Relaxed structures from a DFT study of Fe on Mo's site in free-standing monolayer 2H-MoS2

They can include metastable forms and reference structures, such as a clean host or a free molecule. Learned potentials proposed many of the starting structures, and made any amorphous part.

A slab (FeMo35S72, charge -1, net moment 3 μB), relaxed in HSE06:
108
Lattice="18.902 0 0 -9.451 16.3696 0 0 0 19" pbc="T T F"
S 3.167 1.828 7.947
S -1.57 4.566 7.949
S 1.585 4.557 7.949
S 3.149 7.279 7.949
S -6.282 12.727 7.948
S 3.129 12.719 7.949
S 6.262 12.706 7.948
S 4.684 15.441 7.949
S 7.788 15.41 7.938
S -4.712 15.463 7.95
S -1.572 15.457 7.949
S 0.007 1.838 7.959
S 6.312 1.82 7.952
S 9.457 1.819 7.953
S 12.608 1.817 7.954
S 15.776 1.802 7.968
S 11.032 4.547 7.954
S 14.183 4.541 7.954
S 4.732 4.555 7.952
S 7.882 4.55 7.952
S -3.149 7.278 7.952
S 0.001 7.281 7.951
S 6.304 7.279 7.952
S 9.454 7.279 7.953
S 12.604 7.276 7.953
S -4.723 10.003 7.952
S -1.576 10.003 7.95
S 1.568 10.001 7.95
S 4.714 9.995 7.95
S 7.877 10.01 7.953
S 11.025 10.012 7.953
S -3.145 12.73 7.951
S -0.006 12.727 7.95
S 9.449 12.76 7.966
S -7.856 15.455 7.959
S 1.563 15.455 7.951
Mo 3.184 0.028 9.497
Mo 1.617 2.744 9.498
Mo 4.739 2.736 9.498
Mo 7.884 2.731 9.499
Mo 11.032 2.727 9.5
Mo 14.185 2.723 9.501
Mo -1.543 2.763 9.5
Mo -3.148 5.462 9.5
Mo 0.004 5.468 9.499
Mo 3.154 5.469 9.499
Mo 6.307 5.462 9.499
Mo 9.456 5.459 9.499
Mo 12.607 5.456 9.5
Mo -4.724 8.186 9.5
Mo -1.574 8.188 9.5
Mo 1.574 8.187 9.499
Mo 4.722 8.183 9.499
Mo 7.878 8.19 9.499
Mo 11.029 8.189 9.5
Mo -6.296 10.912 9.5
Mo -3.147 10.912 9.5
Mo -0.004 10.91 9.5
Mo 3.138 10.906 9.5
Mo 6.285 10.899 9.5
Mo 9.451 10.922 9.5
Mo -4.714 13.639 9.499
Mo -1.573 13.639 9.5
Mo 1.563 13.635 9.5
Mo 4.693 13.623 9.501
Mo 7.814 13.617 9.5
Mo -7.83 13.651 9.499
Mo 6.249 16.328 9.502
Fe 9.392 16.336 9.498
Mo -3.138 16.366 9.499
Mo -0.003 16.367 9.5
Mo 3.131 16.363 9.501
S 0.008 1.838 11.039
S 3.168 1.828 11.048
S 6.311 1.82 11.045
S 9.456 1.819 11.046
S 12.607 1.817 11.048
S 15.777 1.803 11.034
S 11.031 4.548 11.046
S 14.183 4.542 11.047
S 1.585 4.556 11.048
S 4.732 4.555 11.045
S 7.881 4.55 11.046
S -3.149 7.278 11.047
S 0.002 7.28 11.048
S 3.149 7.278 11.049
S 6.303 7.279 11.046
S 9.454 7.279 11.046
S 12.604 7.277 11.046
S -4.722 10.003 11.047
S -1.576 10.003 11.049
S 1.568 10 11.049
S 4.714 9.994 11.049
S 7.877 10.009 11.046
S 11.025 10.012 11.047
S -3.145 12.73 11.048
S -0.007 12.727 11.049
S 9.449 12.76 11.033
S -7.855 15.457 11.039
S -4.713 15.464 11.047
S -1.573 15.458 11.05
S 1.562 15.455 11.05
S -1.569 4.566 11.051
S -6.281 12.727 11.051
S 3.128 12.719 11.052
S 6.263 12.705 11.053
S 4.684 15.44 11.054
S 7.791 15.41 11.062

A slab (FeMo35S72, charge -1, net moment 1 μB), relaxed in HSE06:
108
Lattice="18.902 0 0 -9.451 16.3696 0 0 0 19" pbc="T T F"
S 3.165 1.841 7.947
S -1.564 4.575 7.947
S 1.584 4.581 7.943
S -6.316 12.74 7.941
S 6.287 12.71 7.936
S 9.447 12.681 7.942
S 4.734 15.444 7.947
S -4.757 15.469 7.946
S 0.018 1.834 7.995
S 6.307 1.817 7.956
S 9.459 1.814 7.954
S 12.618 1.811 7.956
S 15.782 1.808 7.962
S 7.881 4.542 7.955
S 11.037 4.538 7.956
S 14.19 4.54 7.956
S 4.729 4.558 7.955
S -3.148 7.284 7.954
S 0 7.294 7.953
S 3.149 7.289 7.951
S 6.3 7.271 7.953
S 9.456 7.265 7.954
S 12.61 7.267 7.954
S -4.727 10.008 7.952
S -1.58 10.015 7.952
S 1.569 10.012 7.952
S 4.716 9.999 7.95
S 7.865 9.984 7.954
S 11.036 9.987 7.955
S -3.165 12.742 7.957
S -0.007 12.738 7.952
S 3.146 12.73 7.955
S -1.584 15.462 7.954
S 1.577 15.459 7.955
S 7.948 15.459 8.036
S -8.038 15.533 8.064
Mo 3.154 0.044 9.498
Fe 18.804 0.165 9.498
Mo 4.737 2.739 9.501
Mo 7.884 2.724 9.501
Mo 11.038 2.719 9.502
Mo 14.194 2.72 9.502
Mo -1.557 2.778 9.501
Mo 1.634 2.784 9.501
Mo 9.459 5.448 9.501
Mo 12.613 5.448 9.502
Mo -3.143 5.467 9.502
Mo 0.006 5.48 9.502
Mo 3.152 5.479 9.501
Mo 6.305 5.457 9.501
Mo -4.723 8.188 9.501
Mo -1.576 8.198 9.501
Mo 1.575 8.198 9.501
Mo 4.722 8.187 9.501
Mo 7.875 8.171 9.501
Mo 11.034 8.171 9.501
Mo -6.296 10.918 9.499
Mo -3.156 10.919 9.5
Mo -0.006 10.921 9.501
Mo 3.145 10.912 9.501
Mo 6.283 10.902 9.5
Mo 9.449 10.881 9.499
Mo 7.877 13.538 9.5
Mo -1.582 13.646 9.5
Mo 1.57 13.641 9.501
Mo 4.726 13.632 9.5
Mo 10.99 13.574 9.498
Mo -4.751 13.653 9.498
Mo 6.296 16.337 9.501
Mo -3.163 16.364 9.5
Mo -0.001 16.367 9.501
Mo 3.161 16.36 9.501
S -8.038 15.532 10.931
S 0.018 1.831 11.005
S 6.306 1.816 11.045
S 9.459 1.814 11.048
S 12.617 1.811 11.047
S 15.782 1.807 11.041
S 7.881 4.542 11.048
S 11.036 4.539 11.047
S 14.19 4.54 11.048
S 4.729 4.558 11.047
S -3.149 7.285 11.049
S 0 7.295 11.05
S 6.3 7.272 11.048
S 9.456 7.266 11.047
S 12.609 7.268 11.048
S -4.727 10.009 11.048
S -1.581 10.016 11.049
S 1.569 10.013 11.05
S 7.866 9.985 11.046
S 11.036 9.988 11.045
S -3.166 12.743 11.041
S -0.008 12.738 11.048
S 3.146 12.73 11.046
S -1.585 15.462 11.047
S 1.577 15.458 11.047
S 7.951 15.46 10.962
S 3.165 1.839 11.052
S -1.564 4.575 11.056
S 1.584 4.58 11.06
S 3.15 7.289 11.052
S 4.716 9.999 11.051
S -6.317 12.741 11.055
S 6.288 12.71 11.064
S 9.448 12.682 11.055
S 4.734 15.444 11.055
S -4.759 15.468 11.051

A slab (FeMo35S72, charge -1, net moment 5 μB), relaxed in HSE06:
108
Lattice="18.902 0 0 -9.451 16.3696 0 0 0 19" pbc="T T F"
S -1.565 4.579 7.933
S 1.584 4.562 7.943
S -6.298 12.736 7.949
S 4.685 15.433 7.94
S -4.711 15.459 7.945
S 0.014 1.783 8.015
S 3.178 1.832 7.952
S 6.315 1.821 7.954
S 9.458 1.818 7.953
S 12.605 1.814 7.953
S 15.771 1.799 7.974
S 11.034 4.547 7.954
S 14.184 4.544 7.954
S 4.734 4.559 7.955
S 7.883 4.55 7.953
S -3.15 7.282 7.953
S 0.003 7.284 7.953
S 3.151 7.282 7.95
S 6.304 7.28 7.953
S 9.456 7.278 7.953
S 12.605 7.276 7.953
S -4.725 10.007 7.952
S -1.577 10.005 7.951
S 1.569 10.003 7.951
S 4.717 9.999 7.95
S 7.873 10.003 7.954
S 11.03 10.005 7.954
S -3.15 12.731 7.953
S -0.006 12.728 7.95
S 3.134 12.719 7.95
S 6.284 12.716 7.95
S 9.446 12.73 7.953
S 7.838 15.444 7.977
S -7.873 15.478 7.97
S -1.572 15.457 7.951
S 1.564 15.453 7.952
Fe 0.178 0.002 9.501
Mo 3.205 0.022 9.501
Mo 4.745 2.739 9.5
Mo 7.887 2.73 9.5
Mo 11.032 2.726 9.5
Mo 14.18 2.723 9.5
Mo -1.578 2.805 9.5
Mo 1.627 2.767 9.499
Mo -3.143 5.465 9.5
Mo 0.006 5.467 9.5
Mo 3.152 5.471 9.5
Mo 6.309 5.463 9.5
Mo 9.458 5.459 9.5
Mo 12.61 5.457 9.5
Mo -4.724 8.189 9.5
Mo -1.575 8.191 9.5
Mo 1.577 8.19 9.5
Mo 4.724 8.186 9.5
Mo 7.879 8.186 9.5
Mo 11.031 8.185 9.5
Mo -6.295 10.917 9.5
Mo -3.15 10.913 9.5
Mo -0.005 10.912 9.5
Mo 3.141 10.906 9.5
Mo 6.285 10.903 9.5
Mo 9.451 10.911 9.5
Mo -4.721 13.644 9.5
Mo -1.575 13.639 9.5
Mo 1.564 13.633 9.5
Mo 4.702 13.626 9.5
Mo 7.86 13.602 9.5
Mo 11.025 13.613 9.5
Mo 6.234 16.316 9.5
Mo -3.139 16.366 9.5
Mo -0.002 16.367 9.5
Mo 3.134 16.36 9.5
S 0.013 1.785 10.987
S 3.177 1.832 11.048
S 6.315 1.821 11.046
S 9.458 1.818 11.047
S 12.605 1.814 11.047
S 15.77 1.799 11.026
S 11.034 4.547 11.046
S 14.185 4.544 11.046
S 4.734 4.558 11.046
S 7.883 4.55 11.047
S -3.15 7.282 11.047
S 0.003 7.284 11.047
S 6.304 7.28 11.047
S 9.456 7.278 11.047
S 12.606 7.276 11.047
S -4.725 10.007 11.048
S -1.577 10.005 11.049
S 1.569 10.003 11.05
S 7.873 10.003 11.046
S 11.03 10.005 11.046
S -3.15 12.731 11.047
S -0.006 12.728 11.05
S 3.134 12.719 11.05
S 9.446 12.73 11.048
S 7.838 15.444 11.023
S -7.874 15.479 11.028
S -1.572 15.457 11.049
S 1.564 15.453 11.049
S -1.565 4.579 11.067
S 1.584 4.561 11.057
S 3.151 7.282 11.05
S 4.717 9.999 11.051
S -6.298 12.736 11.051
S 6.284 12.716 11.05
S 4.685 15.433 11.06
S -4.71 15.459 11.056

A slab (FeMo35S72, charge -2, net moment 4 μB), relaxed in r2SCAN+rVV10:
108
Lattice="19.0338 0 0 -9.5169 16.4837 0 0 0 19" pbc="T T F"
S 3.185 1.839 7.947
S 6.352 1.829 7.947
S 9.522 1.828 7.946
S 12.693 1.825 7.947
S -1.578 4.583 7.937
S 1.586 4.591 7.935
S 4.76 4.586 7.947
S 7.934 4.58 7.947
S 11.11 4.578 7.947
S 14.284 4.577 7.948
S -3.169 7.327 7.944
S -0.001 7.33 7.945
S 3.169 7.331 7.944
S 6.345 7.331 7.946
S 9.52 7.331 7.947
S 12.694 7.328 7.946
S -4.755 10.075 7.944
S -1.586 10.073 7.943
S 1.58 10.072 7.943
S 4.749 10.072 7.943
S 7.927 10.079 7.947
S 11.107 10.081 7.948
S -6.337 12.825 7.936
S -3.168 12.817 7.945
S -0.004 12.815 7.943
S 3.159 12.813 7.944
S 6.326 12.812 7.94
S 9.51 12.832 7.95
S -4.748 15.561 7.934
S -1.583 15.562 7.943
S 1.58 15.559 7.943
S 4.742 15.555 7.941
S 0.013 1.791 7.994
S 15.869 1.819 7.951
S -7.959 15.599 7.994
S 7.917 15.56 7.968
Mo 3.224 0.01 9.5
Fe 0.113 0.064 9.5
Mo 7.937 2.746 9.5
Mo 11.108 2.744 9.5
Mo 14.28 2.743 9.501
Mo -1.601 2.772 9.501
Mo 1.621 2.786 9.5
Mo 4.769 2.753 9.5
Mo -3.161 5.499 9.501
Mo 0.003 5.501 9.5
Mo 3.168 5.505 9.5
Mo 6.347 5.5 9.5
Mo 9.522 5.497 9.5
Mo 12.696 5.496 9.5
Mo -4.753 8.244 9.5
Mo -1.586 8.245 9.5
Mo 1.584 8.246 9.5
Mo 4.754 8.244 9.5
Mo 7.931 8.246 9.5
Mo 11.108 8.246 9.5
Mo -6.334 10.996 9.5
Mo -3.169 10.987 9.5
Mo -0.004 10.987 9.5
Mo 3.162 10.984 9.5
Mo 6.327 10.985 9.5
Mo 9.516 10.994 9.5
Mo -7.917 13.71 9.5
Mo -4.751 13.735 9.5
Mo -1.584 13.732 9.5
Mo 1.577 13.729 9.5
Mo 4.74 13.725 9.501
Mo 7.905 13.708 9.5
Mo -3.165 16.474 9.5
Mo 0 16.478 9.5
Mo 3.161 16.469 9.501
Mo 6.308 16.474 9.501
S 0.013 1.791 11.006
S -7.959 15.599 11.006
S 7.918 15.56 11.033
S 3.186 1.839 11.053
S 6.352 1.829 11.053
S 9.522 1.828 11.054
S 12.693 1.825 11.054
S 15.869 1.819 11.051
S -1.577 4.583 11.064
S 1.586 4.591 11.066
S 4.76 4.586 11.053
S 7.934 4.58 11.053
S 11.109 4.578 11.053
S 14.284 4.577 11.053
S -3.169 7.328 11.056
S -0.001 7.33 11.056
S 3.169 7.33 11.057
S 6.345 7.331 11.054
S 9.52 7.331 11.053
S 12.694 7.328 11.055
S -4.755 10.075 11.056
S -1.587 10.073 11.058
S 1.58 10.072 11.058
S 4.749 10.072 11.058
S 7.927 10.079 11.053
S 11.107 10.081 11.053
S -6.337 12.826 11.064
S -3.169 12.817 11.055
S -0.004 12.815 11.058
S 3.159 12.813 11.057
S 6.326 12.812 11.061
S 9.511 12.832 11.051
S -4.748 15.561 11.065
S -1.583 15.562 11.057
S 1.58 15.559 11.058
S 4.742 15.555 11.061

A slab (FeMo35S72, charge -2, net moment 4 μB), relaxed in r2SCAN+rVV10:
108
Lattice="19.0338 0 0 -9.5169 16.4837 0 0 0 19" pbc="T T F"
S 3.174 1.834 7.949
S 6.347 1.829 7.947
S 9.524 1.828 7.946
S 12.706 1.824 7.946
S 0.021 1.888 7.949
S -1.577 4.606 7.943
S 1.597 4.613 7.937
S 4.759 4.584 7.946
S 7.934 4.576 7.946
S 11.112 4.573 7.947
S 14.29 4.567 7.946
S -3.17 7.333 7.944
S 0.001 7.344 7.941
S 3.171 7.339 7.941
S 6.344 7.326 7.946
S 9.521 7.324 7.946
S 12.696 7.322 7.946
S -4.756 10.076 7.943
S -1.588 10.079 7.942
S 1.579 10.077 7.942
S 4.746 10.068 7.941
S 7.926 10.069 7.946
S 11.106 10.072 7.947
S -6.346 12.823 7.944
S -3.173 12.821 7.944
S -0.006 12.819 7.942
S 3.157 12.811 7.941
S 6.319 12.793 7.936
S 9.515 12.817 7.948
S 4.739 15.546 7.942
S 7.891 15.521 7.947
S -4.76 15.568 7.944
S -1.588 15.564 7.943
S 1.581 15.562 7.944
S 15.905 1.806 7.961
S -7.947 15.577 7.959
Mo 3.189 0.011 9.5
Fe 18.973 0.035 9.5
Mo 7.937 2.744 9.5
Mo 11.114 2.74 9.5
Mo 14.297 2.734 9.5
Mo -1.544 2.789 9.5
Mo 1.619 2.801 9.501
Mo 4.762 2.752 9.5
Mo -3.167 5.505 9.5
Mo 0.008 5.522 9.5
Mo 3.174 5.519 9.5
Mo 6.347 5.495 9.5
Mo 9.523 5.491 9.5
Mo 12.701 5.488 9.5
Mo -4.755 8.245 9.5
Mo 4.754 8.244 9.5
Mo 7.931 8.239 9.5
Mo 11.109 8.238 9.5
Mo -1.585 8.252 9.5
Mo 1.585 8.253 9.5
Mo -6.336 10.99 9.5
Mo -3.171 10.99 9.5
Mo -0.005 10.992 9.5
Mo 3.162 10.984 9.5
Mo 6.324 10.975 9.5
Mo 9.515 10.983 9.5
Mo -4.756 13.735 9.5
Mo -1.586 13.734 9.5
Mo 1.577 13.729 9.5
Mo 4.738 13.715 9.5
Mo 7.9 13.681 9.5
Mo 11.101 13.716 9.5
Mo 6.329 16.425 9.5
Mo -3.169 16.476 9.5
Mo -0.001 16.478 9.5
Mo 3.165 16.474 9.5
S 15.905 1.806 11.039
S -7.947 15.577 11.041
S 3.175 1.834 11.052
S 6.347 1.829 11.053
S 9.524 1.828 11.054
S 12.706 1.824 11.054
S 0.021 1.89 11.053
S -1.577 4.606 11.058
S 1.597 4.614 11.064
S 4.76 4.584 11.054
S 7.935 4.576 11.053
S 11.112 4.573 11.053
S 14.29 4.567 11.054
S -3.17 7.334 11.056
S 0.001 7.344 11.059
S 3.171 7.339 11.059
S 6.344 7.326 11.054
S 9.521 7.324 11.053
S 12.696 7.322 11.054
S -4.756 10.076 11.056
S -1.588 10.079 11.058
S 1.579 10.077 11.058
S 4.746 10.068 11.059
S 7.926 10.069 11.054
S 11.106 10.072 11.053
S -6.346 12.822 11.056
S -3.173 12.821 11.056
S -0.006 12.819 11.058
S 3.157 12.811 11.058
S 6.32 12.794 11.063
S 9.515 12.817 11.052
S 4.739 15.546 11.057
S 7.892 15.522 11.05
S -4.76 15.567 11.056
S -1.587 15.564 11.057
S 1.581 15.562 11.056

A slab (FeMo35S72, charge -2, net moment 6 μB), relaxed in r2SCAN+rVV10:
108
Lattice="19.0338 0 0 -9.5169 16.4837 0 0 0 19" pbc="T T F"
S 3.169 1.826 7.947
S 6.346 1.827 7.943
S 9.52 1.828 7.943
S 12.695 1.826 7.946
S -1.585 4.624 7.932
S 1.591 4.603 7.938
S 4.756 4.581 7.943
S 7.932 4.577 7.943
S 11.107 4.576 7.945
S 14.282 4.575 7.945
S -3.171 7.338 7.941
S 0.003 7.343 7.939
S 3.172 7.336 7.938
S 6.344 7.327 7.943
S 9.518 7.326 7.944
S 12.692 7.325 7.943
S -4.75 10.071 7.939
S -1.582 10.076 7.939
S 1.583 10.076 7.939
S 4.751 10.07 7.94
S 7.928 10.075 7.946
S 11.106 10.074 7.945
S -6.325 12.806 7.94
S -3.16 12.813 7.94
S 0 12.816 7.939
S 3.159 12.809 7.942
S 6.325 12.805 7.942
S 9.518 12.826 7.949
S -7.879 15.538 7.937
S 4.72 15.543 7.936
S -4.734 15.556 7.938
S -1.579 15.56 7.939
S 1.577 15.559 7.942
S 15.887 1.814 7.966
S -0.005 1.871 7.97
S 7.891 15.551 7.971
Mo 4.759 2.747 9.496
Mo 7.934 2.744 9.496
Mo 11.107 2.743 9.498
Mo 14.282 2.742 9.5
Mo -1.581 2.827 9.5
Mo 1.607 2.788 9.498
Mo -3.171 5.515 9.499
Mo 0.003 5.522 9.498
Mo 3.172 5.515 9.496
Mo 6.344 5.495 9.496
Mo 9.519 5.493 9.497
Mo 12.695 5.493 9.498
Mo -4.755 8.245 9.498
Mo 4.755 8.244 9.497
Mo 7.93 8.242 9.498
Mo 11.106 8.24 9.498
Mo -1.583 8.252 9.497
Mo 1.587 8.252 9.497
Mo -6.327 10.981 9.498
Mo -3.163 10.985 9.497
Mo 0 10.989 9.498
Mo 3.164 10.983 9.499
Mo 6.328 10.98 9.5
Mo 9.517 10.989 9.499
Mo -7.905 13.696 9.499
Mo -4.739 13.724 9.497
Mo -1.578 13.73 9.497
Mo 1.578 13.728 9.499
Mo 4.735 13.72 9.502
Mo 7.906 13.699 9.502
Fe -9.426 16.433 9.5
Mo 6.278 16.438 9.502
Mo -6.295 16.48 9.497
Mo -3.156 16.472 9.496
Mo -0.001 16.478 9.498
Mo 3.155 16.472 9.501
S 3.171 1.827 11.047
S 6.346 1.828 11.049
S 15.887 1.817 11.036
S -0.003 1.875 11.031
S 4.756 4.581 11.049
S 7.931 4.577 11.05
S 7.894 15.552 11.032
S 9.518 1.829 11.052
S 12.694 1.827 11.054
S -1.584 4.625 11.066
S 1.592 4.604 11.057
S 11.106 4.577 11.051
S 14.282 4.576 11.053
S -3.171 7.339 11.055
S 0.003 7.344 11.055
S 3.172 7.335 11.055
S 6.344 7.326 11.051
S 9.518 7.326 11.051
S 12.692 7.325 11.052
S -4.749 10.071 11.055
S -1.582 10.076 11.056
S 1.582 10.074 11.056
S 4.75 10.068 11.057
S 7.928 10.073 11.052
S 11.107 10.073 11.051
S -6.324 12.805 11.056
S -3.16 12.813 11.054
S -0.001 12.815 11.056
S 3.157 12.808 11.058
S 6.325 12.803 11.061
S 9.52 12.825 11.052
S -7.877 15.539 11.059
S 4.718 15.543 11.068
S -4.733 15.557 11.056
S -1.58 15.561 11.055
S 1.575 15.559 11.056

A slab (FeMo35S72, charge -2, net moment 4 μB), relaxed in HSE06:
108
Lattice="18.902 0 0 -9.451 16.3696 0 0 0 19" pbc="T T F"
S -1.566 4.55 7.945
S 1.578 4.562 7.942
S -6.294 12.738 7.945
S 6.281 12.721 7.948
S 4.707 15.448 7.948
S -4.712 15.455 7.942
S 0.019 1.784 7.998
S 3.17 1.83 7.956
S 6.311 1.818 7.955
S 9.457 1.817 7.954
S 12.604 1.813 7.955
S 15.755 1.808 7.959
S 7.881 4.55 7.955
S 11.033 4.548 7.955
S 14.185 4.547 7.956
S 4.73 4.557 7.955
S -3.146 7.277 7.952
S 0 7.279 7.953
S 3.148 7.281 7.952
S 6.302 7.281 7.954
S 9.455 7.281 7.955
S 12.606 7.278 7.954
S -4.722 10.006 7.953
S -1.576 10.003 7.951
S 1.569 10.003 7.951
S 4.716 10.002 7.951
S 7.872 10.008 7.955
S 11.031 10.011 7.956
S -3.147 12.73 7.953
S -0.004 12.727 7.951
S 3.138 12.724 7.951
S 9.444 12.739 7.959
S 7.85 15.445 7.968
S -7.898 15.493 7.999
S -1.571 15.455 7.952
S 1.569 15.452 7.951
Fe 0.079 0.045 9.5
Mo 3.208 0.015 9.5
Mo 4.741 2.737 9.5
Mo 7.885 2.728 9.5
Mo 11.03 2.726 9.5
Mo 14.179 2.726 9.5
Mo 1.617 2.771 9.499
Mo 17.309 2.752 9.5
Mo -3.139 5.462 9.5
Mo 0.004 5.463 9.5
Mo 3.148 5.47 9.5
Mo 6.305 5.464 9.5
Mo 9.457 5.46 9.5
Mo 12.608 5.459 9.5
Mo -4.72 8.188 9.5
Mo -1.575 8.189 9.5
Mo 1.573 8.189 9.5
Mo 4.721 8.187 9.5
Mo 7.877 8.189 9.5
Mo 11.032 8.189 9.5
Mo -6.29 10.92 9.5
Mo -3.147 10.911 9.5
Mo -0.003 10.911 9.5
Mo 3.14 10.908 9.5
Mo 6.283 10.908 9.5
Mo 9.45 10.916 9.5
Mo -4.718 13.642 9.5
Mo -1.572 13.637 9.5
Mo 1.566 13.634 9.5
Mo 4.707 13.63 9.5
Mo 7.849 13.607 9.5
Mo 11.037 13.613 9.5
Mo -3.14 16.361 9.5
Mo 0 16.364 9.5
Mo 3.137 16.356 9.5
Mo 6.258 16.363 9.5
S 0.018 1.783 11.001
S 3.169 1.83 11.043
S 6.311 1.818 11.045
S 9.457 1.817 11.046
S 12.604 1.813 11.045
S 15.755 1.808 11.042
S 7.881 4.55 11.045
S 11.033 4.548 11.045
S 14.185 4.547 11.045
S 4.73 4.557 11.045
S -3.146 7.277 11.048
S 0 7.279 11.047
S 3.148 7.281 11.049
S 6.302 7.281 11.046
S 9.455 7.281 11.045
S 12.606 7.278 11.046
S -4.722 10.006 11.048
S -1.576 10.003 11.049
S 1.569 10.003 11.05
S 4.716 10.002 11.049
S 7.872 10.008 11.045
S 11.031 10.01 11.045
S -3.147 12.73 11.047
S -0.004 12.727 11.049
S 3.138 12.724 11.049
S 9.444 12.739 11.042
S 7.85 15.445 11.033
S -7.899 15.494 11
S -1.571 15.455 11.049
S 1.569 15.452 11.049
S -1.566 4.55 11.055
S 1.578 4.561 11.058
S -6.294 12.738 11.056
S 6.281 12.721 11.052
S 4.706 15.448 11.052
S -4.712 15.455 11.058

A slab (FeMo35S72, charge -2, net moment 4 μB), relaxed in HSE06:
108
Lattice="18.902 0 0 -9.451 16.3696 0 0 0 19" pbc="T T F"
S -1.568 4.584 7.948
S 1.587 4.584 7.944
S 0.001 7.295 7.949
S 3.149 7.29 7.949
S 4.713 9.998 7.95
S 6.274 12.703 7.946
S 4.698 15.435 7.95
S 3.156 1.822 7.956
S 6.306 1.817 7.954
S 9.458 1.815 7.954
S 12.617 1.812 7.955
S 15.794 1.794 7.973
S 0.017 1.889 7.952
S 7.881 4.545 7.954
S 11.035 4.542 7.955
S 14.19 4.537 7.955
S 4.728 4.555 7.953
S -3.149 7.285 7.952
S 6.301 7.276 7.954
S 9.455 7.273 7.955
S 12.608 7.271 7.955
S -4.723 10.006 7.952
S -1.577 10.01 7.951
S 1.568 10.008 7.95
S 7.871 9.999 7.955
S 11.03 10.001 7.956
S -6.3 12.73 7.952
S -3.151 12.732 7.953
S -0.006 12.731 7.951
S 3.134 12.721 7.951
S 9.45 12.725 7.958
S 7.824 15.41 7.953
S -7.881 15.462 7.96
S -4.724 15.459 7.951
S -1.576 15.456 7.951
S 1.568 15.454 7.953
Mo 3.175 0.013 9.499
Fe 18.864 0.022 9.499
Mo 4.733 2.734 9.498
Mo 7.883 2.726 9.499
Mo 11.037 2.722 9.5
Mo 14.196 2.717 9.501
Mo -1.538 2.786 9.5
Mo 1.614 2.784 9.499
Mo -3.147 5.471 9.5
Mo 0.006 5.488 9.5
Mo 3.153 5.483 9.499
Mo 6.305 5.458 9.499
Mo 9.458 5.453 9.5
Mo 12.612 5.45 9.5
Mo -4.722 8.189 9.5
Mo -1.574 8.197 9.5
Mo 1.574 8.197 9.5
Mo 4.721 8.187 9.5
Mo 7.877 8.181 9.5
Mo 11.032 8.179 9.5
Mo -6.291 10.912 9.501
Mo -3.149 10.914 9.5
Mo -0.005 10.916 9.5
Mo 3.139 10.908 9.501
Mo 6.279 10.897 9.501
Mo 9.449 10.904 9.501
Mo -4.723 13.639 9.5
Mo -1.575 13.639 9.5
Mo 1.565 13.634 9.501
Mo 4.702 13.62 9.501
Mo 7.846 13.579 9.501
Mo 11.027 13.613 9.5
Mo 6.27 16.308 9.502
Mo -3.144 16.362 9.499
Mo -0.002 16.365 9.5
Mo 3.14 16.359 9.501
S 3.157 1.823 11.041
S 6.305 1.817 11.044
S 9.457 1.815 11.046
S 12.617 1.812 11.046
S 15.794 1.795 11.029
S 0.018 1.889 11.047
S 7.88 4.545 11.045
S 11.035 4.542 11.045
S 14.19 4.537 11.046
S 4.727 4.554 11.044
S -3.148 7.285 11.048
S 6.301 7.275 11.046
S 9.455 7.272 11.045
S 12.608 7.271 11.046
S -4.723 10.006 11.049
S -1.577 10.01 11.05
S 7.87 9.998 11.046
S 11.03 10.001 11.045
S -6.3 12.73 11.049
S -3.151 12.732 11.048
S 9.451 12.725 11.043
S 7.826 15.41 11.047
S -7.88 15.463 11.039
S -4.724 15.46 11.048
S -1.576 15.457 11.049
S 1.567 15.454 11.049
S -1.567 4.583 11.052
S 1.587 4.583 11.054
S 0.001 7.295 11.05
S 3.149 7.289 11.05
S 1.567 10.008 11.05
S 4.713 9.997 11.051
S -0.007 12.73 11.05
S 3.134 12.721 11.051
S 6.275 12.703 11.056
S 4.698 15.435 11.054
